Relaxed structures: amorphous Fe55Co22B13Mo10

A learned potential made each cell by melting and quenching, and DFT then relaxed it at 0 K.

A cell of the glass, with its volume free (B13Co21Fe54Mo10), relaxed in r2SCAN:
98
Lattice="10.344 0 0 0 10.344 0 0 0 10.344" pbc="T T T"
Fe 9.703 0.017 0.01
Fe 7.744 6.718 0.117
B 3.867 1.963 0.246
Co 0.102 2.807 0.311
Co 4.949 3.709 0.771
Fe 5.449 6.329 0.751
B 8.74 8.583 0.793
Fe 7.132 10.216 0.809
Co 3.357 7.433 1.154
Mo 1.155 8.749 1.211
B 6.883 3.216 1.339
Mo 1.271 5.24 1.314
Fe 8.469 1.808 1.377
Co 3.194 0.285 1.593
Fe 2.694 2.926 1.6
Fe 9.63 7.022 1.839
Co 0.723 0.913 1.926
Fe 5.27 1.444 1.905
Mo 8.826 4.425 1.851
Fe 4.987 9.103 1.975
Co 3.759 5.247 2.229
Fe 7.168 7.992 2.256
Fe 6.321 4.937 2.353
Fe 9.278 9.645 2.455
Fe 0.406 3.145 2.689
B 0.539 8.044 3.231
Co 6.955 2.69 3.26
B 4.139 0.146 3.415
Mo 7.013 0.155 3.418
Fe 2.298 6.708 3.374
Fe 5.026 6.932 3.367
Co 2.71 8.997 3.418
Co 7.898 6.138 3.502
Fe 9.256 1.593 3.644
Mo 4.59 3.368 3.562
Fe 2.373 1.494 3.683
Co 2.215 4.185 3.697
Fe 0.128 5.704 3.68
Fe 8.996 8.04 4.302
Fe 0.655 9.998 4.278
Fe 8.699 3.763 4.475
B 8.845 10.131 4.532
Co 5.084 1.373 4.635
Fe 5.299 9.155 4.578
Co 6.486 4.871 4.846
Fe 3.981 5.259 4.943
Fe 0.584 3.206 5.147
Fe 3.621 7.614 5.277
Fe 6.746 7.353 5.37
Fe 0.857 7.738 5.365
Fe 3.12 10.26 5.518
Fe 7.154 2.259 5.613
Fe 1.63 5.437 5.636
Fe 9.172 5.675 5.636
Fe 3.151 2.783 5.856
B 9.645 9.33 5.884
Fe 9.698 1.211 5.962
B 1.515 1.431 6.018
Fe 7.417 9.823 6.079
Co 5.214 3.768 6.496
Co 5.138 6.31 6.738
Fe 8.856 7.601 6.743
Co 1.043 9.957 6.728
Fe 5.131 1.085 6.882
Fe 9.019 3.301 7.09
Fe 7.347 5.104 7.101
B 8.078 1.237 7.292
Mo 4.926 8.979 7.343
Fe 1.318 3.316 7.373
Mo 2.487 7.763 7.384
B 0.28 8.132 7.503
Mo 3.055 5.105 7.682
Fe 0.21 5.857 7.669
Fe 2.798 0.834 7.848
Fe 6.688 2.683 7.944
Fe 9.102 9.771 7.92
Mo 6.944 7.599 8.133
Co 0.367 1.446 8.36
Fe 6.894 0.049 8.602
Fe 4.254 2.753 8.566
B 10.09 3.731 8.81
Fe 5.637 4.912 8.897
Fe 4.334 6.967 9.027
Co 1.067 9.353 8.97
Co 8.556 1.716 9.223
B 1.306 4.779 9.213
Fe 9.672 7.74 9.393
Fe 4.734 0.411 9.599
Co 2.24 3.066 9.571
Fe 1.7 6.851 9.607
B 7.955 8.906 9.637
Fe 3.234 9.004 9.733
Mo 7.9 4.081 9.825
Fe 9.867 5.473 9.995
Co 6.246 2.053 10.139
Fe 5.755 8.572 10.135
Fe 1.853 0.86 10.189
Co 3.39 5.106 10.181

A cell of the glass, with its volume free (B13Co23Fe56Mo10), relaxed in r2SCAN:
102
Lattice="10.5028 0 0 0 10.5028 0 0 0 10.5028" pbc="T T T"
Fe 8.094 4.557 0.174
Fe 8.47 7.26 0.256
Fe 1.407 10.239 0.289
Fe 0.504 7.775 0.609
B 4.156 2.782 0.837
Fe 0.077 1.95 1.014
Fe 5.638 0.82 1.114
Fe 8.086 1.686 1.059
Co 6.18 3.209 1.098
Fe 6.008 5.576 1.086
Co 2.998 7.832 1.122
Fe 9.583 9.906 1.331
B 1.359 4.154 1.369
Fe 10.043 5.483 1.362
Mo 5.743 8.347 1.387
Co 3.594 4.6 1.735
Fe 3.405 10.146 1.688
Fe 2.397 2.17 1.84
B 7.889 8.478 1.794
Fe 8.46 3.876 2.49
Fe 1.236 8.954 2.509
Fe 9.653 7.671 2.581
Mo 1.694 6.205 2.684
Fe 7.569 6.436 2.738
Co 0.975 0.697 2.839
Co 4.487 2.379 2.866
Fe 4.711 6.548 2.867
Fe 7.561 10.11 2.977
Fe 9.241 1.49 3.104
Fe 0.546 3.319 3.097
Fe 6.084 4.363 3.215
Co 5.155 10.314 3.237
Fe 6.816 1.914 3.331
Mo 3.169 8.165 3.823
Fe 9.979 5.534 3.855
Co 9.729 9.72 3.927
Fe 2.892 0.19 4.062
Fe 3.593 4.77 4.113
Fe 6.072 8.346 4.102
B 4.669 1.237 4.534
Fe 2.731 2.489 4.606
B 8.05 5.297 4.648
Fe 0.513 7.624 4.626
B 1.179 9.591 4.578
Fe 9.009 3.345 4.788
Fe 6.145 6.034 4.904
Fe 8.448 7.477 4.865
Fe 0.383 1.496 5.032
Fe 5.341 3.146 5.13
B 7.87 9.478 5.157
B 7.262 2.308 5.298
Fe 0.886 3.948 5.377
Co 6.349 0.352 5.453
Fe 8.655 0.882 5.497
Fe 1.902 6.044 5.623
Fe 4.208 7.001 5.704
Fe 4.391 9.651 5.79
Co 1.91 0.193 6.188
Fe 9.818 9.118 6.245
Fe 7.268 4.137 6.296
Fe 9.671 5.585 6.262
Fe 2.29 8.414 6.327
B 7.586 6.21 6.403
Fe 4.162 1.519 6.517
Fe 3.441 4.265 6.488
Fe 6.51 8.273 6.467
Fe 1.794 2.383 7.037
B 5.332 3.588 7.142
Fe 6.691 1.973 7.245
Fe 9.696 2.917 7.214
Co 0.485 7.248 7.323
Fe 10.423 0.66 7.47
Mo 5.582 5.829 7.494
Fe 7.899 10.185 7.606
B 1.004 9.396 7.656
Co 4.341 8.334 7.788
Co 3.051 6.252 7.883
Fe 8.411 7.458 7.891
Mo 1.159 4.651 7.95
Co 5.513 10.495 8.044
Co 8.469 4.966 8.227
Fe 2.978 10.477 8.2
Fe 3.812 2.774 8.458
Fe 6.383 3.798 8.912
Co 6.415 8.323 8.918
B 8.307 2.949 8.958
Mo 9.925 9.116 9.142
Fe 1.283 1.645 9.224
Mo 2.109 8.17 9.161
Co 10.143 6.366 9.367
Co 9.273 1.152 9.48
Co 6.859 1.54 9.505
Co 6.748 6.213 9.563
Mo 10.298 3.764 9.867
Fe 4.41 6.937 9.868
B 5.191 2.448 10.026
Co 4.473 4.58 9.97
Co 4.3 9.382 10.029
Co 3.6 1.102 10.208
Co 2.386 3.323 10.304
Mo 1.94 5.736 10.396
Mo 7.424 9.823 10.471

A cell of the glass, with its volume free (B13Co21Fe54Mo10), relaxed in r2SCAN:
98
Lattice="10.3388 0 0 0 10.3388 0 0 0 10.3388" pbc="T T T"
Fe 3.922 1.779 0.038
Fe 10.193 6.979 0.051
Co 1.663 8.593 0.35
Fe 4.12 9.73 0.269
B 5.839 0.556 0.439
Fe 10.117 3.817 0.641
B 4.005 5.716 0.723
Fe 6.33 8.819 0.747
Mo 6.633 2.61 0.849
Fe 6.104 5.057 0.791
Fe 7.64 6.794 0.997
Fe 1.698 5.391 1.119
Fe 8.947 8.77 1.158
Fe 3.542 7.631 1.297
Fe 3.837 3.731 1.378
Fe 0.353 0.043 1.601
Mo 1.87 2.148 1.557
Co 9.204 1.875 1.844
Co 7.13 0.19 2.074
Fe 2.614 9.866 2.225
Fe 9.633 6.037 2.296
Mo 4.714 1.416 2.395
Co 8.24 4.126 2.379
Fe 5.501 6.722 2.402
Fe 1.282 7.625 2.506
Fe 4.96 9.092 2.834
Co 0.446 3.747 2.864
Co 5.611 4.01 2.901
Fe 3.371 5.609 2.868
B 9.941 8.81 2.932
Fe 7.631 8.299 3.106
Fe 7.094 2.121 3.32
Co 2.971 3.347 3.609
Co 7.392 5.975 3.609
Mo 8.921 0.123 3.836
Co 1.067 1.486 3.803
Fe 1.172 5.644 3.872
Co 3.337 7.678 4.035
Fe 9.305 2.64 4.243
Fe 1.141 9.429 4.281
Fe 6.166 0.097 4.371
Mo 3.402 0.496 4.392
Fe 9.671 7.482 4.426
Co 6.058 7.695 4.696
Fe 7.247 3.878 4.848
Fe 4.963 5.167 4.753
Co 5.137 2.55 4.86
Fe 9.32 5.104 4.937
B 1.372 7.433 4.958
Fe 0.915 3.616 5.366
Fe 2.791 5.557 5.554
Fe 7.566 1.521 5.661
B 4.45 7.033 5.716
Fe 2.901 2.508 5.82
Fe 4.618 9.156 5.831
Fe 0.025 0.936 5.881
Fe 6.765 5.848 6.076
Fe 7.529 9.485 6.305
Co 0.605 6.217 6.508
Co 8.429 7.275 6.494
Fe 2.656 7.805 6.525
Fe 10.318 8.807 6.471
Fe 5.144 0.977 6.664
Fe 9.086 2.926 6.723
B 4.152 3.966 6.685
Mo 2.475 10.306 6.901
Mo 6.227 3.483 7.183
B 0.274 4.225 7.243
Fe 5.891 7.78 7.297
Co 4.494 5.867 7.36
Fe 2.305 4.436 7.515
B 7.08 1.203 7.608
Fe 8.705 5.119 7.604
Co 0.965 2.177 7.665
Co 8.932 0.475 7.817
B 0.572 0.084 7.957
Fe 3.44 2.245 8.066
B 9.809 6.98 8.061
Fe 1.154 8.189 8.405
B 4.069 0.381 8.599
Fe 6.662 5.869 8.612
Fe 3.709 8.631 8.557
Fe 6.101 9.757 8.671
B 9.97 3.549 8.788
Fe 8.171 2.59 8.929
Co 0.475 5.386 8.914
Fe 5.788 1.798 9.006
Mo 8.117 8.1 8.951
Mo 2.75 6.309 9.219
Mo 4.462 4.267 9.301
B 6.683 3.919 9.379
Fe 2.017 0.425 9.572
Co 10.051 9.59 9.589
Fe 1.865 3.335 9.657
Co 10.256 1.652 9.85
Fe 5.197 7.139 9.88
Co 8.4 4.99 10.024
Fe 8.026 0.443 10.18

A cell of the glass, with its volume free (B13Co23Fe56Mo10), relaxed in r2SCAN:
102
Lattice="10.475 0 0 0 10.475 0 0 0 10.475" pbc="T T T"
Fe 3.249 6.763 0.003
Fe 6.229 4.104 0.279
Co 9.665 7.317 0.257
Fe 1.726 8.76 0.342
Fe 0.901 0.503 0.717
Fe 7.583 8.271 0.693
Fe 8.303 3.136 0.758
B 9.244 0.841 1.047
Mo 2.317 4.642 1.065
Fe 9.857 5.069 1.06
Fe 5.591 9.47 1.073
Co 4.262 3.025 1.199
Fe 0.149 2.628 1.337
Mo 3.395 0.308 1.507
Mo 6.198 1.41 1.515
Fe 7.382 5.768 1.615
Fe 1.071 6.873 1.704
Co 10.098 9.129 1.736
Fe 4.843 5.546 1.799
Co 3.802 8.078 1.789
Fe 7.953 10.075 2.285
Fe 2.207 2.479 2.402
B 9.466 3.612 2.634
Co 8.556 1.838 2.711
Co 8.749 7.439 2.672
Co 6.365 3.668 2.778
Mo 5.961 7.688 2.833
Fe 0.117 0.588 3.009
Fe 0.925 4.554 3.105
Mo 1.963 9.053 3.091
Fe 2.847 6.52 3.365
Fe 4.86 9.987 3.449
Fe 4.491 1.965 3.458
Fe 3.751 4.355 3.539
Fe 8.588 5.126 3.561
Fe 0.196 6.678 3.865
Fe 2.441 0.874 4.021
Co 6.713 1.036 4.043
B 3.869 8.219 4.138
Co 7.577 9.007 4.249
Fe 0.01 2.727 4.302
Fe 9.961 8.881 4.298
Fe 6.172 5.646 4.357
Co 8.035 3.091 4.575
B 1.071 10.06 4.927
Fe 2.555 2.985 5.009
Fe 5.504 3.474 5.044
Mo 9.119 0.623 5.114
Co 8.179 6.853 5.097
Fe 1.749 5.321 5.343
Co 1.977 7.991 5.405
Fe 5.625 8.642 5.392
B 5.408 0.387 5.487
Fe 4.181 6.547 5.503
Co 9.738 4.793 5.561
Fe 3.405 9.941 5.64
B 7.123 10.285 5.818
Co 1.194 1.287 6.098
B 0.753 3.495 6.121
Fe 10.442 7.132 6.162
Fe 6.909 1.825 6.338
Co 4.235 1.825 6.385
Fe 7.529 4.256 6.517
B 5.56 5.185 6.512
Co 8.377 8.734 6.519
Fe 3.621 4.366 6.685
Fe 0.18 9.69 6.818
Co 9.52 2.632 7.032
B 5.607 3.411 7.116
Mo 6.251 7.246 7.323
Co 3.842 8.346 7.318
Fe 8.578 6.162 7.447
Fe 2.129 6.621 7.421
Fe 1.949 2.85 7.644
Co 0.387 4.985 7.638
Fe 8.568 0.371 7.749
Mo 5.809 10.156 7.685
Fe 3.179 0.526 7.983
Fe 4.296 6.105 8.292
Fe 10.175 7.62 8.397
Fe 1.766 8.897 8.428
Fe 6.274 4.9 8.542
Fe 0.811 0.892 8.63
Mo 6.83 2.23 8.757
Fe 7.959 8.507 8.785
Mo 4.391 3.062 8.947
Co 8.601 4.015 8.928
Fe 2.563 4.67 9.057
B 9.772 5.602 9.317
Co 9.331 1.687 9.624
Co 0.409 3.605 9.615
B 6.118 8.926 9.609
Fe 4.035 8.904 9.657
Fe 7.839 6.132 9.774
Fe 1.097 6.274 9.802
Fe 9.76 9.696 9.848
B 2.55 0.018 9.885
Fe 4.742 0.785 9.867
Fe 7.411 0.169 10.166
Fe 2.341 2.156 10.186
B 4.413 4.966 10.232
Co 5.662 6.921 10.355
